Relaxed crystal structures

LiZrGe (P4/nmm), relaxed in r2SCAN:
{"group": "P4/nmm", "origin": 2, "cell": {"a": 3.795, "c": 7.328}, "sites": [["Li", "2a", 0.75, 0.25, 0], ["Zr", "2c", 0.25, 0.25, 0.3649], ["Ge", "2c", 0.25, 0.25, 0.7462]]}

Zr3Ru3Ge2B (P-62m), relaxed in r2SCAN:
{"group": "P-62m", "cell": {"a": 6.767, "c": 3.492}, "sites": [["Zr", "3f", 0.3867, 0, 0], ["Ru", "3g", 0.7698, 0, 0.5], ["Ge", "2d", "1/3", "2/3", 0.5], ["B", "1a", 0, 0, 0]]}
